Relaxed crystal structures

MgS (Pm-3m), relaxed in r2SCAN:
{"group": "Pm-3m", "cell": {"a": 5.024}, "sites": [["Mg", "3c", 0, 0.5, 0.5], ["S", "3d", 0.5, 0, 0]]}

MgS (Cmcm), relaxed in r2SCAN:
{"group": "Cmcm", "cell": {"a": 3.775, "b": 22.734, "c": 5.197}, "sites": [["Mg", "4c", 0, 0.055, 0.25], ["S", "4c", 0, 0.9471, 0.25], ["Mg", "4c", 0, 0.3735, 0.25], ["S", "4c", 0, 0.629, 0.25], ["Mg", "4c", 0, 0.2116, 0.25], ["S", "4c", 0, 0.79, 0.25]]}

MgS (P3m1), relaxed in r2SCAN:
{"group": "P3m1", "cell": {"a": 3.743, "c": 15.477}, "sites": [["S", "1a", 0, 0, 0], ["S", "1b", "1/3", "2/3", 0.1884], ["S", "1c", "2/3", "1/3", 0.3821], ["S", "1a", 0, 0, 0.5758], ["S", "1b", "1/3", "2/3", 0.7699], ["Mg", "1c", "2/3", "1/3", 0.0789], ["Mg", "1a", 0, 0, 0.2734], ["Mg", "1b", "1/3", "2/3", 0.4672], ["Mg", "1c", "2/3", "1/3", 0.6609], ["Mg", "1a", 0, 0, 0.8519]]}

MgS (P63/mmc), relaxed in r2SCAN:
{"group": "P6_3/mmc", "cell": {"a": 3.603, "c": 6.537}, "sites": [["S", "2a", 0, 0, 0], ["Mg", "2c", "1/3", "2/3", 0.25]]}

MgS (R3m), relaxed in r2SCAN:
{"group": "R3m", "cell": {"a": 10.858, "c": 3.458}, "sites": [["Mg", "9b", 0.8993, 0.1007, 0.485], ["S", "9b", 0.1059, 0.8941, -0.0054]]}
